Relaxed structures: Fm-3m CaF2(111) on P63mc ZnS(0001)B [4H polytype]

4 cells of CaF2(111) on 4 of ZnS(0001)B, with [1-10] along [11-20]; the film is strained by −1.1% and −1.1% in the plane and +1.2% along its normal. The learned potential PET-MAD placed the film on the substrate, for up to three pairs of terminations. DFT then relaxed up to 6 Å on each side of the interface, with the rest of the substrate held and the rest of the film rigid, and the same atoms of each slab alone.

The interface (24 Ca, 48 F, 32 S and 32 Zn atoms), relaxed in r2SCAN+rVV10:
136
Lattice="7.5918 0 0 3.7959 6.5747 0 0 0 57.6" pbc="T T F"
S 5.694 1.101 6.839
Zn 4.028 2.06 8.281
Zn 7.356 2.055 8.28
Zn 9.49 5.751 8.264
S 9.486 3.286 8.755
Zn 5.693 5.487 9.161
S 5.695 3.296 9.382
S 3.794 6.573 9.383
S 7.593 6.574 9.379
Zn 9.487 3.288 11.19
Zn 5.693 3.308 11.688
Zn 3.807 6.57 11.689
Zn 7.577 6.57 11.686
S 1.897 1.176 12.324
S 3.725 4.346 12.324
S 7.659 4.346 12.325
S 5.691 1.101 12.385
Zn 1.898 1.096 14.669
Zn 5.694 1.096 14.669
Zn 3.796 4.383 14.669
Zn 7.592 4.383 14.669
S 0 0 15.448
S 3.796 0 15.448
S 1.898 3.287 15.448
S 5.694 3.287 15.448
Zn 0 0 17.771
Zn 3.796 0 17.771
Zn 1.898 3.287 17.771
Zn 5.694 3.287 17.771
S 3.796 2.192 18.551
S 7.592 2.192 18.551
S 5.694 5.479 18.551
S 9.49 5.479 18.551
Zn 3.796 2.192 20.881
Zn 7.592 2.192 20.881
Zn 5.694 5.479 20.881
Zn 9.49 5.479 20.881
S 0 0 21.661
S 3.796 0 21.661
S 1.898 3.287 21.661
S 5.694 3.287 21.661
Zn 0 0 23.984
Zn 3.796 0 23.984
Zn 1.898 3.287 23.984
Zn 5.694 3.287 23.984
S 1.898 1.096 24.763
S 5.694 1.096 24.763
S 3.796 4.383 24.763
S 7.592 4.383 24.763
Zn 1.821 1.049 27.09
Zn 5.784 1.069 27.098
Zn 7.571 4.368 27.082
Zn 3.821 4.473 27.098
S 1.913 3.305 27.807
S 5.684 3.279 27.804
S 7.615 6.574 27.808
S 11.378 6.568 28.088
Zn 3.439 0.218 30.02
Zn 1.919 2.86 30.018
Zn 5.665 3.264 30.096
Zn 0.363 0.205 30.863
S 3.832 2.203 30.998
S 7.592 2.392 31.047
S 5.867 5.369 31.05
F 11.12 6.416 32.831
F 5.633 3.23 33.404
F 9.487 3.297 33.393
F 7.62 6.534 33.388
Ca 3.759 2.148 34.045
Ca 7.549 2.206 34.05
Ca 5.71 5.4 34.051
Ca 9.441 5.43 34.147
F 1.746 0.984 34.789
F 5.765 1.021 34.898
F 7.552 4.338 34.914
F 3.788 4.455 34.893
F 3.748 2.143 36.364
F 7.58 2.169 36.446
F 5.69 5.445 36.447
F 9.447 5.431 36.47
Ca 1.863 1.053 37.21
Ca 5.672 1.061 37.224
Ca 3.775 4.348 37.223
Ca 7.562 4.342 37.25
F 1.889 3.238 38.035
F 5.651 3.239 38.028
F 11.362 6.536 38.027
F 7.565 6.557 38.035
F 1.872 1.058 39.587
F 5.668 1.058 39.587
F 3.77 4.345 39.587
F 7.566 4.345 39.587
Ca 5.668 3.249 40.389
Ca 9.464 3.249 40.389
Ca 7.566 6.537 40.389
Ca 11.362 6.537 40.389
F 3.77 2.153 41.191
F 7.566 2.153 41.191
F 5.668 5.441 41.191
F 9.464 5.441 41.191
F 5.668 3.249 42.757
F 9.464 3.249 42.757
F 7.566 6.537 42.757
F 11.362 6.537 42.757
Ca 3.77 2.154 43.56
Ca 7.566 2.154 43.56
Ca 5.668 5.441 43.56
Ca 9.464 5.441 43.56
F 1.872 1.058 44.362
F 5.668 1.058 44.362
F 3.77 4.345 44.362
F 7.566 4.345 44.362
F 3.77 2.152 45.93
F 7.566 2.152 45.93
F 5.668 5.439 45.93
F 9.463 5.439 45.93
Ca 1.868 1.058 46.738
Ca 5.664 1.058 46.738
Ca 3.766 4.345 46.738
Ca 7.562 4.345 46.738
F 5.668 3.249 47.539
F 9.464 3.249 47.539
F 7.566 6.537 47.539
F 11.362 6.537 47.539
F 1.875 1.058 49.081
F 5.671 1.058 49.081
F 3.773 4.345 49.081
F 7.569 4.345 49.081
Ca 5.669 3.248 49.89
Ca 9.465 3.248 49.89
Ca 7.567 6.535 49.89
Ca 11.363 6.535 49.89
F 3.773 2.156 50.719
F 7.569 2.156 50.719
F 5.671 5.443 50.719
F 9.467 5.443 50.719

The strained slab of Fm-3m CaF2(111) alone (24 Ca and 48 F atoms), relaxed in r2SCAN+rVV10:
72
Lattice="7.5918 0 0 3.7959 6.5747 0 0 0 30.72" pbc="T T F"
F 1.877 3.247 6.64
F 5.673 3.247 6.639
F 3.775 6.535 6.639
F 7.571 6.535 6.64
Ca 3.775 2.151 7.456
Ca 7.571 2.151 7.456
Ca 5.673 5.439 7.457
Ca 9.469 5.439 7.456
F 1.877 1.056 8.262
F 5.673 1.056 8.263
F 3.775 4.343 8.262
F 7.571 4.343 8.262
F 3.774 2.151 9.804
F 7.57 2.151 9.804
F 5.672 5.439 9.804
F 9.468 5.439 9.804
Ca 1.876 1.056 10.61
Ca 5.672 1.056 10.61
Ca 3.774 4.343 10.61
Ca 7.57 4.343 10.61
F 1.875 3.247 11.41
F 5.671 3.247 11.41
F 3.773 6.534 11.41
F 7.569 6.535 11.41
F 1.874 1.055 12.972
F 5.67 1.055 12.972
F 3.772 4.343 12.972
F 7.568 4.343 12.972
Ca 1.874 3.247 13.775
Ca 5.67 3.247 13.775
Ca 3.772 6.534 13.775
Ca 7.568 6.534 13.775
F 3.772 2.151 14.577
F 7.568 2.151 14.577
F 5.67 5.438 14.577
F 9.466 5.438 14.577
F 1.874 3.247 16.143
F 5.67 3.247 16.143
F 3.772 6.534 16.143
F 7.568 6.534 16.143
Ca 3.772 2.151 16.945
Ca 7.568 2.151 16.945
Ca 5.67 5.439 16.945
Ca 9.466 5.439 16.945
F 1.874 1.055 17.747
F 5.67 1.055 17.747
F 3.772 4.343 17.747
F 7.568 4.343 17.747
F 3.772 2.15 19.315
F 7.568 2.15 19.315
F 5.67 5.437 19.315
F 9.466 5.437 19.315
Ca 1.871 1.055 20.123
Ca 5.666 1.055 20.123
Ca 3.768 4.343 20.123
Ca 7.564 4.343 20.123
F 1.874 3.247 20.924
F 5.67 3.247 20.924
F 3.772 6.534 20.924
F 7.568 6.534 20.924
F 1.877 1.056 22.466
F 5.673 1.056 22.466
F 3.775 4.343 22.466
F 7.571 4.343 22.466
Ca 1.875 3.246 23.275
Ca 5.671 3.246 23.275
Ca 3.773 6.533 23.275
Ca 7.569 6.533 23.275
F 3.775 2.153 24.104
F 7.571 2.153 24.104
F 5.673 5.441 24.104
F 9.469 5.441 24.104

The interface (24 Ca, 48 F, 32 S and 32 Zn atoms), relaxed in r2SCAN+rVV10:
136
Lattice="7.5918 0 0 3.7959 6.5747 0 0 0 57.6" pbc="T T F"
S 8.292 1.812 6.675
Zn 0.201 0.31 8.273
Zn 1.761 2.979 8.28
Zn 5.593 3.351 9.018
S 3.635 4.479 9.049
Zn 7.631 6.555 9.276
S 5.772 1.107 9.376
S 7.627 4.316 9.377
S 1.959 1.063 9.656
Zn 3.725 4.423 11.473
Zn 5.73 1.121 11.734
Zn 7.59 4.345 11.734
Zn 1.909 1.091 11.911
S 5.621 3.332 12.442
S 1.921 3.321 12.503
S 3.78 6.538 12.505
S 7.642 6.55 12.529
Zn 0 0 14.822
Zn 3.796 0 14.822
Zn 1.898 3.287 14.822
Zn 5.694 3.287 14.822
S 3.796 2.192 15.602
S 7.592 2.192 15.602
S 5.694 5.479 15.602
S 9.49 5.479 15.602
Zn 3.796 2.192 17.932
Zn 7.592 2.192 17.932
Zn 5.694 5.479 17.932
Zn 9.49 5.479 17.932
S 0 0 18.712
S 3.796 0 18.712
S 1.898 3.287 18.712
S 5.694 3.287 18.712
Zn 0 0 21.035
Zn 3.796 0 21.035
Zn 1.898 3.287 21.035
Zn 5.694 3.287 21.035
S 1.898 1.096 21.814
S 5.694 1.096 21.814
S 3.796 4.383 21.814
S 7.592 4.383 21.814
Zn 1.898 1.096 24.145
Zn 5.694 1.096 24.145
Zn 3.796 4.383 24.145
Zn 7.592 4.383 24.145
S 0 0 24.924
S 3.796 0 24.924
S 1.898 3.287 24.924
S 5.694 3.287 24.924
Zn 5.673 3.283 27.224
Zn 9.499 3.378 27.26
Zn 7.672 6.548 27.259
Zn 11.29 6.524 27.255
S 3.782 2.191 27.95
S 7.591 2.183 27.959
S 5.683 5.494 27.958
S 9.49 5.485 28.243
Zn 3.82 2.222 30.245
Zn 7.559 2.623 30.177
Zn 6.043 5.263 30.178
Zn 9.105 5.267 31.057
S 3.611 0.118 31.21
S 1.888 3.083 31.21
S 5.648 3.28 31.162
F 9.745 5.638 33.005
F 7.584 2.192 33.559
F 3.846 2.26 33.569
F 5.653 5.531 33.551
Ca 3.766 0.091 34.222
Ca 1.93 3.283 34.222
Ca 5.72 3.342 34.216
Ca 0.038 0.061 34.32
F 7.731 4.506 34.955
F 5.69 1.035 35.059
F 1.926 1.152 35.083
F 3.716 4.468 35.066
F 5.732 3.348 36.532
F 3.789 0.047 36.615
F 7.623 0.061 36.639
F 9.491 3.322 36.614
Ca 1.917 1.149 37.422
Ca 5.704 1.144 37.395
Ca 3.807 4.431 37.396
Ca 7.616 4.439 37.382
F 3.828 2.253 38.195
F 7.59 2.253 38.202
F 5.71 5.51 38.201
F 9.505 5.53 38.194
F 1.914 1.148 39.757
F 5.71 1.148 39.757
F 3.812 4.436 39.757
F 7.607 4.436 39.757
Ca 3.812 2.244 40.559
Ca 7.608 2.244 40.559
Ca 5.71 5.531 40.559
Ca 9.505 5.531 40.559
F 3.812 0.053 41.361
F 7.607 0.053 41.361
F 5.71 3.34 41.361
F 9.505 3.34 41.361
F 3.812 2.244 42.928
F 7.607 2.244 42.928
F 5.71 5.532 42.928
F 9.505 5.532 42.928
Ca 3.812 0.052 43.73
Ca 7.607 0.052 43.73
Ca 5.71 3.34 43.73
Ca 9.505 3.34 43.73
F 1.914 1.148 44.532
F 5.71 1.148 44.532
F 3.812 4.436 44.532
F 7.607 4.436 44.532
F 3.812 0.054 46.1
F 7.607 0.054 46.1
F 5.709 3.342 46.1
F 9.505 3.342 46.1
Ca 1.91 1.149 46.908
Ca 5.706 1.149 46.908
Ca 3.808 4.436 46.908
Ca 7.604 4.436 46.908
F 3.812 2.244 47.709
F 7.608 2.244 47.709
F 5.71 5.532 47.709
F 9.506 5.532 47.709
F 1.917 1.148 49.251
F 5.713 1.148 49.251
F 3.815 4.436 49.251
F 7.611 4.436 49.251
Ca 3.813 2.245 50.06
Ca 7.609 2.245 50.06
Ca 5.711 5.533 50.06
Ca 9.507 5.533 50.06
F 3.815 0.05 50.889
F 7.611 0.05 50.889
F 5.713 3.338 50.889
F 9.509 3.338 50.889
